Relaxed structures: amorphous Al54Y24Si17B5 oxide

A learned potential made each cell by melting and quenching, and DFT then relaxed it at 0 K.

A cell of the glass, with its volume free (Al21B2O62Si7Y9), relaxed in r2SCAN+rVV10:
101
Lattice="10.8458 0 0 0 10.8458 0 0 0 10.8458" pbc="T T T"
O 0.816 0.662 0.016
Y 9.064 5.093 0.045
O 9.087 9.753 0.211
O 3.053 10.054 0.15
O 3.872 7.604 0.321
Al 2.326 8.521 0.297
O 0.117 3.581 0.619
O 2.494 5.416 0.575
O 10.752 6.48 0.569
O 3.485 1.771 0.863
Al 2.262 0.534 0.975
O 7.962 6.61 0.991
Y 9.8 0.804 1.148
Y 5.807 1.673 1.313
O 5.483 10.348 1.286
Y 5.959 7.018 1.537
O 1.494 8.215 1.761
Y 9.191 8.271 1.943
O 7.928 1.612 2.042
Si 10.746 3.696 2.249
Al 1.006 6.482 2.204
O 9.13 4.113 2.321
O 6.998 8.698 2.615
O 1.965 0.284 2.717
O 10.829 2.157 2.784
O 0.9 4.786 2.782
Si 5.855 9.826 2.776
O 6.185 3.376 2.869
O 9.27 10.322 2.907
Al 7.914 3.059 3.045
O 5.634 6.079 3.293
O 10.566 7.118 3.373
O 2.612 6.73 3.518
Y 2.514 8.989 3.546
O 6.315 0.309 3.665
O 4.61 9.355 3.695
Al 8.128 0.445 3.793
Al 0.983 1.206 3.903
Al 5.425 4.551 3.955
O 8.351 2.175 4.525
O 3.738 4.494 4.69
Si 2.892 5.92 4.901
O 0.253 10.8 4.9
O 1.307 2.383 5.138
Al 0.166 6.986 5.075
O 1.194 8.423 5.314
O 6.001 3.994 5.544
O 1.393 5.732 5.546
O 2.74 10.376 5.53
Y 4.78 0.188 5.636
O 8.044 10.799 5.628
Si 1.194 9.96 5.867
O 3.782 6.646 6.081
Al 8.512 1.601 6.188
O 9.682 7.092 6.17
Al 4.317 3.832 6.378
Si 0.546 2.551 6.543
O 4.171 2.056 6.624
O 10.093 1.569 6.809
O 0.037 4.016 6.907
Al 6.907 4.073 7.039
Al 7.607 9.847 7.034
O 7.959 5.383 7.216
O 2.783 4.084 7.279
O 5.88 10.13 7.254
Al 1.296 5.141 7.423
Si 8.812 6.701 7.435
O 7.566 2.431 7.454
O 7.732 8.062 7.527
O 0.88 9.835 7.464
Al 4.107 7.081 7.735
O 1.424 1.813 7.756
O 1.056 6.905 7.807
O 5.398 4.218 7.961
Al 3.03 2.416 8.08
Al 1.728 8.455 8.167
O 3.459 8.703 8.161
O 5.739 7.087 8.312
O 8.645 10.464 8.298
B 6.685 7.967 8.531
Y 10.754 0.563 8.835
O 3.352 6.107 8.993
O 9.425 6.664 8.963
O 3.821 1.245 9.244
Al 7.731 2.115 9.27
O 0.727 4.994 9.261
Y 4.734 10.151 9.52
Al 0.29 6.718 9.573
O 6.727 8.829 9.606
Al 5.733 4.242 9.684
O 2.74 3.16 9.824
O 1.181 8.289 9.843
O 7.437 3.795 9.861
Al 7.906 10.172 9.883
O 6.77 0.739 10
O 9.262 1.69 9.952
B 3.754 2.262 10.375
O 5.068 2.867 10.478
Al 1.524 4.181 10.564
Si 3.691 6.096 10.551
O 5.203 5.504 10.775

A cell of the glass, with its volume free (Al21B2O60Si6Y9), relaxed in r2SCAN+rVV10:
98
Lattice="10.5592 0 0 0 10.5592 0 0 0 10.5592" pbc="T T T"
O 10.315 0.712 0.108
O 4.006 4.009 0.113
O 3.11 7.378 0.067
O 5.201 1.439 0.453
Y 8.603 2.385 0.524
O 2.657 10.494 0.496
O 1.456 5.118 0.827
Al 1.317 0.939 0.943
O 1.717 2.621 1.096
Al 4.938 2.995 1.218
O 6.644 3.617 1.196
O 0.581 7.729 1.38
Al 6.088 10.454 1.469
O 7.635 0.725 1.579
O 6.856 8.619 1.626
O 6.051 5.853 1.753
B 6.791 4.732 1.996
Y 2.603 8.905 1.957
Y 9.194 9.76 2.058
Al 0.937 3.982 2.157
O 9.871 3.091 2.297
O 0.814 0.046 2.441
O 4.692 10.41 2.583
Al 6.044 7.425 2.707
O 4.316 7.717 2.824
O 4.447 2.925 2.9
Al 0.311 7.046 2.955
O 7.634 4.611 3.094
O 0.083 5.33 3.145
O 3.223 5.154 3.273
O 1.833 3.064 3.602
O 9.64 8.166 3.606
Al 9.35 4.251 3.727
O 1.793 7.645 3.678
Si 3.333 3.662 3.81
Al 3.276 6.742 3.839
O 8.698 0.765 4.068
Y 0.344 1.382 4.133
O 6.295 9.14 4.1
Si 5.198 10.33 4.111
O 6.648 6.7 4.271
O 5.98 1.101 4.547
Al 7.067 4.979 4.817
O 9.953 3.131 4.945
Si 7.533 1.46 4.95
O 7.378 3.069 5.198
O 8.746 5.388 5.178
Al 10.093 8.615 5.241
O 4.027 10.055 5.24
Al 6.992 8.084 5.27
O 3.648 3.653 5.472
O 3.687 6.864 5.493
O 0.408 10.084 5.52
O 8.44 8.769 5.969
Al 4.038 8.449 6.082
O 5.965 4.95 6.176
O 0.164 7.304 6.166
O 1.17 1.83 6.311
O 7.676 0.893 6.521
Al 0.065 3.181 6.532
Al 9.682 5.958 6.505
O 5.796 8.339 6.595
Si 4.583 4.336 6.731
Y 3.489 1.428 6.91
O 0.479 4.845 6.86
Al 0.728 0.25 7.091
Y 2.017 6.516 7.246
O 2.89 8.488 7.324
Al 8.272 9.984 7.271
O 4.974 2.923 7.463
Y 7.27 3.046 7.532
O 3.838 5.283 7.817
O 9.484 3.159 7.873
O 8.681 6.025 7.916
B 6.074 8.374 7.971
O 9.835 10.296 8.013
O 2.103 0.33 8.112
O 4.774 0.428 8.417
O 7.261 8.976 8.358
Al 0.02 4.463 8.823
O 5.219 7.875 8.859
O 1.422 3.42 9.015
O 6.676 4.655 9.001
O 0.817 6.074 9.055
O 7.169 1.589 9.255
Si 8.001 5.555 9.311
Y 3.198 9.327 9.282
Si 5.791 0.813 9.604
O 1.047 8.641 9.572
Al 10.283 9.746 9.674
Y 4.947 5.912 9.95
O 9.136 4.594 10.046
O 7.336 6.784 10.131
Al 7.284 8.535 10.321
O 6.034 9.893 10.33
Al 2.258 3.811 10.459
Al 1.311 6.942 10.511
O 8.914 9.085 10.521

A cell of the glass, with its volume free (Al21B2O62Si7Y9), relaxed in r2SCAN+rVV10:
101
Lattice="10.6571 0 0 0 10.6571 0 0 0 10.6571" pbc="T T T"
Al 10.272 0.693 0.017
Al 0.412 8.681 0.115
O 2.792 3.483 0.228
O 3.535 9.729 0.376
Al 4.533 3.061 0.481
O 5.785 6.587 0.542
O 9.448 9.688 0.548
Al 5.094 10.557 0.546
O 8.597 1.342 0.795
O 0.451 4.941 0.78
O 6.75 9.875 0.789
Si 7.416 2.449 0.929
Y 3.591 7.666 0.916
O 8.123 3.891 1.015
O 4.433 1.433 1.23
Al 2.058 4.545 1.392
O 0.485 1.218 1.458
Al 8.215 10.42 1.624
O 1.24 8.732 1.707
Y 10.21 3.151 1.83
O 4.884 4.11 1.88
Y 2.254 0.138 1.972
O 2.706 6.028 1.976
Y 6.818 5.275 2.086
O 7.817 7.349 2.092
O 6.796 2.025 2.339
O 1.592 3.584 2.776
O 5.057 10.278 2.753
Al 5.396 1.318 3.11
O 3.443 8.387 3.143
O 8.883 5.391 3.29
Y 1.448 7.228 3.319
O 8.638 10.649 3.3
Si 8.641 7.019 3.448
Al 4.503 3.932 3.605
O 9.968 7.871 3.631
O 4.151 2.258 3.895
O 9.138 2.913 3.883
O 1.588 0.184 3.986
Si 4.524 9.285 3.967
O 6.068 4.612 4.074
Al 8.277 1.407 4.36
Al 1.708 3.932 4.49
O 6.506 1.254 4.719
Al 9.429 4.449 4.738
O 3.327 4.773 4.684
O 5.608 8.444 4.736
Y 10.386 9.847 4.665
O 0.418 5.064 4.804
O 7.658 6.93 4.754
O 4.017 10.44 5.058
O 1.512 8.381 5.187
Al 2.537 0.897 5.325
O 1.518 2.445 5.333
Al 6.831 5.453 5.363
O 9.485 0.992 5.619
Al 5.318 0.901 5.989
O 8.256 4.696 6.121
Al 3.926 5.355 6.284
O 9.195 8.825 6.302
Al 0.268 1.685 6.35
O 5.569 6.007 6.423
Y 6.874 8.238 6.442
O 3.74 1.546 6.57
Si 1.704 7.847 6.647
O 1.378 0.347 6.745
O 2.678 6.501 6.808
B 9.597 7.745 7.017
O 6.018 10.264 6.957
O 0.264 7.429 7.311
O 5.619 2.397 7.446
O 10.564 2.952 7.42
O 3.685 3.968 7.352
B 4.135 2.549 7.534
O 8.602 6.929 7.478
O 2.509 8.624 7.844
Al 8.309 5.264 7.981
O 8.163 3.43 8.471
Si 6.448 10.294 8.545
Y 2.674 0.031 8.674
O 7.583 0.762 8.75
Al 6.83 2.326 8.692
Al 2.682 6.945 8.703
O 6.966 8.778 8.731
O 3.476 2.222 8.82
Si 9.811 3.316 8.757
O 9.888 4.963 8.938
Al 3.048 3.954 9.135
O 1.935 5.317 9.063
O 6.977 5.832 9.078
O 4.353 6.936 9.196
O 5.107 0.022 9.371
Si 5.498 5.902 9.72
O 4.756 4.452 9.786
O 10.275 2.369 9.95
O 0.858 10.28 9.899
Al 0.41 5.946 9.97
O 1.749 7.478 10.142
O 9.948 7.325 10.294
O 6.279 2.51 10.412
Y 7.865 7.946 10.546

A cell of the glass, with its volume free (Al20B2O60Si6Y10), relaxed in r2SCAN+rVV10:
98
Lattice="10.4945 0 0 0 10.4945 0 0 0 10.4945" pbc="T T T"
O 7.95 8.758 0.011
Y 3.2 1.243 0.165
O 2.931 9.267 0.203
O 5.963 4.46 0.29
Al 6.28 0.793 0.61
Si 2.022 6.21 0.932
O 9.341 0.397 1.015
O 0.846 5.058 1.106
O 8.138 6.555 1.054
O 5.378 8.097 1.103
O 5.103 1.972 1.156
O 3.432 5.488 1.152
Si 0.03 1.467 1.332
Al 7.084 7.963 1.375
O 9.934 2.88 1.87
O 1.631 7.466 1.934
Y 10.232 8.987 1.87
Y 7.801 4.352 2.054
O 6.74 0.135 2.178
O 0.899 0.487 2.359
Al 0.397 4.241 2.744
O 7.941 8.722 2.781
Al 5.014 2.267 2.858
B 7.634 10.075 3.028
O 6.707 2.686 3.293
O 1.686 3.082 3.321
O 3.875 0.989 3.364
O 9.388 4.935 3.375
O 4.329 3.761 3.487
O 6.728 5.686 3.518
O 1.434 5.457 3.72
Al 1.297 7.15 3.66
O 10.277 7.952 3.718
O 8.279 0.277 4.055
Al 2.754 4.352 4.055
Al 5.354 4.982 4.273
O 3.946 6.071 4.287
O 4.65 8.697 4.303
Y 1.688 1.128 4.361
Y 8.465 6.794 4.378
Al 7.353 1.727 4.614
Al 4.511 10.398 4.591
Si 3.879 7.508 5.042
O 2.246 7.91 4.978
O 5.912 0.822 5.185
O 8.058 3.079 5.612
O 7.433 8.252 5.629
O 3.232 0.181 5.802
O 0.338 2.113 5.77
O 2.61 4.001 5.817
O 5.513 4.407 5.944
O 0.627 10.044 6.189
Al 9.681 3.271 6.269
O 10.23 7.561 6.296
O 10.429 4.863 6.399
Al 1.271 8.4 6.447
Y 8.923 9.557 6.415
O 7.994 5.728 6.517
Al 7.088 4.244 6.589
O 4.294 7.281 6.584
B 6.038 0.648 6.7
Si 1.512 4.709 6.829
O 7.434 0.88 6.937
O 5.517 9.818 7.119
O 1.995 6.172 7.209
O 5.089 1.566 7.334
Al 3.942 0.129 7.429
Al 9.404 6.469 7.371
Y 6.342 7.666 7.423
Y 4.048 3.453 7.639
Y 0.797 1.231 7.789
O 9.435 2.823 7.997
O 2.192 8.546 7.963
O 1.559 3.623 8.062
O 8.481 7.989 8.124
Al 3.334 6.904 8.184
O 6.852 3.556 8.256
O 9.398 0.289 8.39
Al 8.068 1.719 8.373
O 2.775 0.756 8.543
O 4.209 5.4 8.709
O 9.794 6.015 9.041
O 7.084 6.092 9.085
O 4.569 7.984 9.061
Si 7.058 4.552 9.596
Al 1.668 8.552 9.661
O 3.64 3.143 9.796
Y 0.01 4.048 9.778
Al 8.474 7.086 9.768
O 7.519 1.037 9.887
O 2.025 6.823 9.904
Al 8.941 10.11 9.942
O 0.073 9.029 10.145
O 5.099 10.338 10.211
O 8.385 3.986 10.34
Al 4.269 4.677 10.355
Si 4.52 8.828 10.442
O 0.879 1.824 10.456

A cell of the glass, with its volume free (Al21B2O62Si7Y9), relaxed in r2SCAN+rVV10:
101
Lattice="10.544 0 0 0 10.544 0 0 0 10.544" pbc="T T T"
O 5.748 0.588 0.203
O 5.137 4.017 0.277
Si 1.803 1.164 0.383
O 4.92 6.325 0.509
Al 5.332 2.276 0.59
O 3.275 0.585 0.702
O 7.195 5.341 0.7
Al 10.454 6.344 0.834
B 5.728 5.166 0.933
Al 7.33 0.506 1.075
Y 8.821 3.432 1.056
O 4.191 8.933 1.309
O 6.968 2.298 1.374
O 9.151 1.105 1.484
O 1.419 6.321 1.552
Si 4.77 7.485 1.652
O 1.529 1.933 1.765
O 4.533 2.362 2.214
O 9.27 6.516 2.25
O 6.325 7.618 2.28
O 5.657 5.061 2.392
Al 7.434 5.921 2.528
O 7.118 10.454 2.715
O 10.465 3.696 2.809
Al 4.34 3.994 2.847
O 2.701 4.497 2.806
Al 1.554 3.187 2.947
O 3.787 6.972 2.858
Y 3.227 0.533 3.036
Al 2.145 6.238 3.074
O 7.928 4.266 3.17
Al 7.216 8.765 3.364
O 9.013 8.864 3.362
Y 9.622 0.443 3.539
O 1.093 10.348 3.46
Y 6.61 2.215 3.616
O 0.668 7.536 3.765
Si 9.525 7.288 3.862
Al 9.395 4.062 4.123
O 7.807 6.876 4.107
O 4.981 0.734 4.344
O 2.253 2.377 4.359
O 4.989 3.587 4.42
Al 1.481 8.949 4.393
O 3.208 9.192 4.571
O 8.983 2.442 4.72
O 9.963 5.596 4.898
O 2.391 6.139 4.923
O 6.197 8.954 4.864
Y 4.403 7.299 4.958
O 7.305 0.807 5.325
Si 5.933 10.493 5.391
O 9.416 7.976 5.662
O 5.74 5.672 5.774
Si 5.211 4.15 5.908
Al 0.983 5.695 5.911
O 9.645 0.17 6.047
Al 2.435 2.968 6.013
O 1.112 9.162 6.132
Al 8.609 1.613 6.326
Y 7.679 6.656 6.406
O 1.104 4.02 6.478
Si 10.06 9.224 6.521
O 6.235 3.127 6.61
O 3.788 4.049 6.702
Y 3.145 9.831 6.827
O 5.321 0.293 6.874
O 4.431 8.127 6.897
O 2.638 1.544 7.025
O 9.217 2.916 7.393
O 1.001 6.626 7.473
Al 5.946 1.767 7.714
O 7.061 8.257 7.69
O 9.004 5.818 7.964
O 7.625 1.438 8.072
O 9.782 8.914 8.074
Al 5.325 7.648 8.34
B 8.42 2.587 8.6
Y 0.258 3.791 8.644
O 6.144 5.985 8.571
Al 3.203 1.506 8.675
Al 9.862 7.247 8.654
O 4.746 2.34 8.932
Si 1.912 6.527 8.888
O 3.448 7.015 8.883
O 3.51 10.328 8.913
Y 4.306 4.788 8.988
O 2.094 4.933 9.173
O 7.748 3.669 9.269
Al 7.804 5.526 9.439
Al 7.491 8.726 9.362
O 9.481 2.096 9.624
O 1.923 2.217 9.653
O 5.703 8.729 9.704
O 0.683 7.173 9.812
O 8.48 7.306 9.876
O 8.181 10.074 10.303
Al 9.643 0.51 10.407
O 9.867 4.95 10.426
Al 4.479 9.921 10.405
O 0.733 0.037 10.528

A cell of the glass, with its volume free (Al21B2O60Si6Y9), relaxed in r2SCAN+rVV10:
98
Lattice="10.6842 0 0 0 10.6842 0 0 0 10.6842" pbc="T T T"
O 3.002 8.22 0.108
Y 8.98 1.388 0.235
O 6.861 1.985 0.442
Al 0.909 3.043 0.481
O 10.008 7.277 0.544
Al 4.188 6.921 0.572
Y 3.713 10.251 0.577
O 6.168 4.568 0.837
O 5.597 7.897 0.856
Al 9.491 8.933 0.892
O 7.725 9.01 1.144
O 0.885 1.326 1.216
Y 4.543 2.905 1.453
O 3.616 5.877 1.825
O 4.706 0.937 2.041
O 0.167 3.512 2.147
Y 10.412 5.74 2.15
Al 6.501 8.315 2.417
O 8.92 1.562 2.523
Al 6.836 4.887 2.45
O 10.119 9.497 2.473
Si 1.656 1.036 2.585
O 1.541 7.457 2.601
O 2.514 10.364 2.581
O 8.524 4.554 2.827
O 6.788 6.588 2.926
O 2.52 2.407 2.99
Si 2.641 6.326 3.058
Al 9.435 3.101 3.162
O 6.031 3.482 3.313
O 1.611 5.106 3.299
O 5.021 8.814 3.331
Al 9.711 0.266 3.389
Al 0.34 8.353 3.503
O 9.817 7.095 3.782
O 0.611 0.897 3.862
Al 1.372 3.498 3.872
O 7.46 9.102 3.932
Y 4.246 0.149 4.002
O 3.484 6.634 4.354
O 6.495 0.924 4.458
Si 6.147 2.574 4.688
O 10.376 3.295 4.693
Y 7.862 7.074 4.811
Al 4.611 7.844 4.76
O 8.988 0.264 4.943
O 0.615 9.181 4.988
Si 7.503 10.374 5.009
O 4.683 2.403 5.291
O 2.703 0.844 5.402
O 2.142 3.602 5.54
Al 1.148 0.088 5.6
O 7.165 3.247 5.717
O 5.847 7.098 5.735
O 3.781 9.143 5.661
O 1.194 6.131 6.041
Al 3.208 2.304 6.184
Al 10.532 2.895 6.465
O 7.132 9.857 6.475
O 0.382 1.251 6.712
Si 1.94 4.883 6.677
O 8.868 6.837 6.738
Y 0.233 7.866 6.793
B 3.111 9.035 6.854
O 1.886 9.643 7.115
O 3.419 5.177 7.218
Al 7.463 3.505 7.412
O 9.168 3.218 7.549
O 0.782 4.053 7.58
O 7.324 5.3 7.733
Y 5.189 6.321 7.66
O 9.721 9.436 7.746
B 8.529 6.018 7.754
O 3.631 8.161 7.794
O 3.141 2.358 7.899
Al 7.997 9.664 8.028
Y 0.453 0.167 8.719
O 6.485 2.933 8.739
O 9.473 5.731 8.731
O 1.135 7.252 8.865
O 7.249 8.273 8.893
O 7.774 0.469 9.026
Al 10.068 3.885 9.051
Al 2.823 7.482 9.21
Si 3.119 2.003 9.449
O 4.138 6.317 9.614
O 2.456 0.515 9.661
Al 6.225 1.142 9.663
O 0.066 2.296 9.693
Al 10.669 6.408 9.857
O 4.599 1.831 10.076
O 5.579 10.195 10.099
Al 7.029 3.576 10.349
O 8.734 3.658 10.275
Al 6.611 8.828 10.398
O 0.427 4.81 10.498
O 9.964 10.152 10.463
O 2.606 3.061 10.627
